Relaxed structures from a DFT study of the reaction C2H5* → H* + C2H4(g) (β-hydride elimination; the group's β H atom goes to a surface As atom that is bonded to its site) at a threefold atom at the trench's edge and the dimer atom that it bears (Ga-C2H5 and bare As) on otherwise clean GaAs(001)-β2(2×4)

They can include metastable forms and reference structures, such as a clean host or a free molecule. Learned potentials proposed many of the starting structures, and made any amorphous part.

A slab (As56C2Ga44H29, net moment 1 μB), relaxed in r2SCAN+rVV10 with the first 56 atoms held:
131
Lattice="15.9741 0 0 0 15.9741 0 0 0 25" pbc="T T F"
H 0.833 0 6
H 3.16 0 6
H 7.154 0 6
H 8.82 0 6
H 11.147 0 6
H 15.141 0 6
H 3.16 3.994 6
H 4.827 3.994 6
H 7.154 3.994 6
H 11.147 3.994 6
H 12.814 3.994 6
H 15.141 3.994 6
H 0.833 7.987 6
H 3.16 7.987 6
H 7.154 7.987 6
H 8.82 7.987 6
H 11.147 7.987 6
H 15.141 7.987 6
H 3.16 11.981 6
H 4.827 11.981 6
H 7.154 11.981 6
H 11.147 11.981 6
H 12.814 11.981 6
H 15.141 11.981 6
As 1.997 0 6.994
As 5.99 0 6.994
As 9.984 0 6.994
As 13.977 0 6.994
As 1.997 3.994 6.994
As 5.99 3.994 6.994
As 9.984 3.994 6.994
As 13.977 3.994 6.994
As 1.997 7.987 6.994
As 5.99 7.987 6.994
As 9.984 7.987 6.994
As 13.977 7.987 6.994
As 1.997 11.981 6.994
As 5.99 11.981 6.994
As 9.984 11.981 6.994
As 13.977 11.981 6.994
Ga 1.997 1.997 8.406
Ga 5.99 1.997 8.406
Ga 9.984 1.997 8.406
Ga 13.977 1.997 8.406
Ga 1.997 5.99 8.406
Ga 5.99 5.99 8.406
Ga 9.984 5.99 8.406
Ga 13.977 5.99 8.406
Ga 1.997 9.984 8.406
Ga 5.99 9.984 8.406
Ga 9.984 9.984 8.406
Ga 13.977 9.984 8.406
Ga 1.997 13.977 8.406
Ga 5.99 13.977 8.406
Ga 9.984 13.977 8.406
Ga 13.977 13.977 8.406
As 4.012 2.006 9.807
As 11.974 1.963 9.758
As 0.046 2.076 9.758
As 8.003 2.089 9.809
As 8.002 5.908 9.804
As 4.013 5.979 9.809
As 4.014 10.002 9.808
As 8.006 10.048 9.814
As 11.973 9.955 9.757
As 0.047 10.065 9.758
As 8.004 13.896 9.808
As 4.014 13.972 9.809
As 12.048 5.99 9.912
As 15.955 5.952 9.896
As 15.956 13.942 9.898
As 12.05 13.981 9.902
Ga 8.058 0.007 11.069
Ga 4.069 7.989 11.149
Ga 8.088 7.964 11.093
Ga 4.076 0.003 11.16
Ga 12.334 0.075 11.227
Ga 15.78 0.108 11.163
Ga 12.3 8.074 11.239
Ga 15.77 8.092 11.154
Ga 12.155 3.874 11.293
Ga 15.901 3.921 11.347
Ga 4.09 3.989 11.283
Ga 12.214 11.881 11.262
Ga 15.914 11.911 11.347
Ga 4.099 11.989 11.29
Ga 8.057 11.974 11.346
Ga 8.072 4.009 11.36
As 1.939 8.005 12.442
As 10.148 7.956 12.441
As 10.152 15.972 12.417
As 1.949 0.016 12.452
As 6.089 0.005 12.465
As 6.087 8.007 12.455
As 14.075 0.736 12.819
As 14.025 3.274 12.811
As 2.079 3.986 12.758
As 6.058 3.978 12.829
As 10.07 4.002 12.767
As 14.071 8.724 12.812
As 14.036 11.26 12.814
As 2.087 11.987 12.761
As 6.064 11.992 12.843
As 10.095 11.989 12.768
Ga 2.683 1.853 13.825
Ga 9.5 1.863 13.789
Ga 2.635 6.14 13.79
Ga 2.667 9.847 13.811
Ga 9.516 9.845 13.786
Ga 2.673 14.136 13.806
Ga 9.469 14.13 13.802
Ga 5.96 6.166 14.048
Ga 6.084 1.791 14.112
Ga 10.198 6.127 14.099
Ga 6.047 9.799 14.099
Ga 6.079 14.19 14.106
H 12.673 6.074 14.554
C 11.813 6.062 15.232
As 8.065 6.82 15.195
As 4.135 1.252 15.616
As 8.049 1.265 15.596
H 11.83 3.911 15.553
As 4.088 6.735 15.592
As 4.113 9.244 15.607
As 8.03 9.248 15.57
As 4.126 14.719 15.604
As 8.032 14.729 15.609
H 11.851 6.99 15.81
C 11.847 4.836 16.137
H 12.756 4.812 16.743
H 10.995 4.811 16.821

A slab (As56C2Ga44H29, net moment 1 μB), relaxed in r2SCAN+rVV10 with the first 56 atoms held:
131
Lattice="15.9741 0 0 0 15.9741 0 0 0 25" pbc="T T F"
H 0.833 0 6
H 3.16 0 6
H 7.154 0 6
H 8.82 0 6
H 11.147 0 6
H 15.141 0 6
H 3.16 3.994 6
H 4.827 3.994 6
H 7.154 3.994 6
H 11.147 3.994 6
H 12.814 3.994 6
H 15.141 3.994 6
H 0.833 7.987 6
H 3.16 7.987 6
H 7.154 7.987 6
H 8.82 7.987 6
H 11.147 7.987 6
H 15.141 7.987 6
H 3.16 11.981 6
H 4.827 11.981 6
H 7.154 11.981 6
H 11.147 11.981 6
H 12.814 11.981 6
H 15.141 11.981 6
As 1.997 0 6.994
As 5.99 0 6.994
As 9.984 0 6.994
As 13.977 0 6.994
As 1.997 3.994 6.994
As 5.99 3.994 6.994
As 9.984 3.994 6.994
As 13.977 3.994 6.994
As 1.997 7.987 6.994
As 5.99 7.987 6.994
As 9.984 7.987 6.994
As 13.977 7.987 6.994
As 1.997 11.981 6.994
As 5.99 11.981 6.994
As 9.984 11.981 6.994
As 13.977 11.981 6.994
Ga 1.997 1.997 8.406
Ga 5.99 1.997 8.406
Ga 9.984 1.997 8.406
Ga 13.977 1.997 8.406
Ga 1.997 5.99 8.406
Ga 5.99 5.99 8.406
Ga 9.984 5.99 8.406
Ga 13.977 5.99 8.406
Ga 1.997 9.984 8.406
Ga 5.99 9.984 8.406
Ga 9.984 9.984 8.406
Ga 13.977 9.984 8.406
Ga 1.997 13.977 8.406
Ga 5.99 13.977 8.406
Ga 9.984 13.977 8.406
Ga 13.977 13.977 8.406
As 4.012 2.006 9.807
As 11.973 1.964 9.758
As 0.047 2.076 9.758
As 8.003 2.088 9.809
As 8.002 5.907 9.804
As 4.013 5.979 9.81
As 4.014 10.001 9.808
As 8.006 10.047 9.814
As 11.973 9.956 9.756
As 0.047 10.065 9.758
As 8.004 13.896 9.808
As 4.014 13.971 9.809
As 12.047 5.99 9.911
As 15.955 5.952 9.896
As 15.956 13.942 9.897
As 12.049 13.981 9.902
Ga 8.058 0.006 11.068
Ga 4.067 7.989 11.15
Ga 8.087 7.963 11.092
Ga 4.076 0.003 11.16
Ga 12.332 0.075 11.227
Ga 15.781 0.108 11.164
Ga 12.299 8.073 11.24
Ga 15.769 8.092 11.154
Ga 12.154 3.874 11.293
Ga 15.901 3.921 11.347
Ga 4.09 3.989 11.283
Ga 12.21 11.882 11.262
Ga 15.915 11.912 11.346
Ga 4.099 11.988 11.289
Ga 8.056 11.973 11.345
Ga 8.072 4.008 11.36
As 1.938 8.005 12.443
As 10.147 7.955 12.441
As 10.151 15.972 12.416
As 1.949 0.016 12.453
As 6.089 0.004 12.465
As 6.087 8.007 12.455
As 14.074 0.736 12.819
As 14.025 3.274 12.811
As 2.079 3.985 12.758
As 6.058 3.977 12.829
As 10.07 4.001 12.767
As 14.07 8.725 12.812
As 14.035 11.262 12.812
As 2.087 11.987 12.76
As 6.064 11.992 12.843
As 10.095 11.988 12.767
Ga 2.683 1.853 13.825
Ga 9.5 1.862 13.789
Ga 2.636 6.14 13.79
Ga 2.667 9.846 13.811
Ga 9.517 9.844 13.785
Ga 2.673 14.135 13.806
Ga 9.471 14.129 13.8
Ga 5.96 6.165 14.048
Ga 6.084 1.789 14.112
Ga 10.197 6.126 14.1
Ga 6.048 9.798 14.099
Ga 6.08 14.189 14.105
H 12.674 6.092 14.55
C 11.815 6.058 15.229
As 8.065 6.821 15.195
H 11.862 3.902 15.515
As 4.136 1.252 15.616
As 8.05 1.263 15.596
As 4.088 6.735 15.592
As 4.114 9.243 15.606
As 8.032 9.249 15.57
As 4.127 14.718 15.603
As 8.034 14.727 15.607
H 11.844 6.977 15.822
C 11.866 4.818 16.113
H 12.775 4.797 16.719
H 11.014 4.77 16.796

A slab (As56Ga44H25, net moment 1 μB), relaxed in r2SCAN+rVV10 with the first 56 atoms held:
125
Lattice="15.9741 0 0 0 15.9741 0 0 0 25" pbc="T T F"
H 0.833 0 6
H 3.16 0 6
H 7.154 0 6
H 8.82 0 6
H 11.147 0 6
H 15.141 0 6
H 3.16 3.994 6
H 4.827 3.994 6
H 7.154 3.994 6
H 11.147 3.994 6
H 12.814 3.994 6
H 15.141 3.994 6
H 0.833 7.987 6
H 3.16 7.987 6
H 7.154 7.987 6
H 8.82 7.987 6
H 11.147 7.987 6
H 15.141 7.987 6
H 3.16 11.981 6
H 4.827 11.981 6
H 7.154 11.981 6
H 11.147 11.981 6
H 12.814 11.981 6
H 15.141 11.981 6
As 1.997 0 6.994
As 5.99 0 6.994
As 9.984 0 6.994
As 13.977 0 6.994
As 1.997 3.994 6.994
As 5.99 3.994 6.994
As 9.984 3.994 6.994
As 13.977 3.994 6.994
As 1.997 7.987 6.994
As 5.99 7.987 6.994
As 9.984 7.987 6.994
As 13.977 7.987 6.994
As 1.997 11.981 6.994
As 5.99 11.981 6.994
As 9.984 11.981 6.994
As 13.977 11.981 6.994
Ga 1.997 1.997 8.406
Ga 5.99 1.997 8.406
Ga 9.984 1.997 8.406
Ga 13.977 1.997 8.406
Ga 1.997 5.99 8.406
Ga 5.99 5.99 8.406
Ga 9.984 5.99 8.406
Ga 13.977 5.99 8.406
Ga 1.997 9.984 8.406
Ga 5.99 9.984 8.406
Ga 9.984 9.984 8.406
Ga 13.977 9.984 8.406
Ga 1.997 13.977 8.406
Ga 5.99 13.977 8.406
Ga 9.984 13.977 8.406
Ga 13.977 13.977 8.406
As 4.013 2.008 9.808
As 11.973 1.959 9.757
As 0.047 2.076 9.758
As 8.004 2.086 9.81
As 8.006 5.905 9.81
As 4.015 5.98 9.811
As 4.013 10.001 9.806
As 8.007 10.044 9.815
As 11.972 9.95 9.757
As 0.047 10.064 9.758
As 8.003 13.895 9.805
As 4.014 13.973 9.809
As 12.046 5.991 9.914
As 15.956 5.952 9.897
As 15.956 13.941 9.897
As 12.049 13.978 9.901
Ga 8.057 0.003 11.068
Ga 4.066 7.993 11.148
Ga 8.086 7.962 11.1
Ga 4.076 0.004 11.161
Ga 12.335 0.071 11.227
Ga 15.782 0.106 11.162
Ga 12.294 8.074 11.247
Ga 15.768 8.092 11.157
Ga 12.171 3.872 11.286
Ga 15.906 3.92 11.347
Ga 4.095 3.991 11.286
Ga 12.208 11.877 11.261
Ga 15.912 11.91 11.346
Ga 4.094 11.987 11.283
Ga 8.053 11.972 11.34
Ga 8.078 4.008 11.369
As 1.939 8.006 12.445
As 10.151 15.955 12.412
As 1.949 0.017 12.452
As 6.089 0.005 12.466
As 10.152 7.946 12.471
As 6.081 8.003 12.456
As 14.077 0.733 12.818
As 14.031 3.271 12.811
As 2.083 3.987 12.761
As 6.063 3.978 12.838
As 10.095 3.974 12.777
As 14.069 8.722 12.814
As 14.033 11.26 12.813
As 2.085 11.987 12.758
As 6.059 11.993 12.835
As 10.09 11.983 12.763
Ga 9.497 1.837 13.789
Ga 2.683 1.853 13.826
Ga 2.621 6.142 13.803
Ga 2.662 9.849 13.813
Ga 9.5 9.847 13.782
Ga 2.671 14.135 13.804
Ga 9.466 14.117 13.801
Ga 5.925 6.175 14.039
Ga 6.085 1.786 14.118
Ga 10.181 6.106 14.138
Ga 6.041 9.803 14.086
Ga 6.076 14.187 14.103
As 8.031 6.869 15.231
As 4.134 1.249 15.618
As 8.05 1.251 15.6
As 4.072 6.74 15.608
As 4.111 9.249 15.608
As 8.016 9.323 15.593
As 4.124 14.716 15.603
As 8.029 14.715 15.609
H 7.96 6.438 16.677
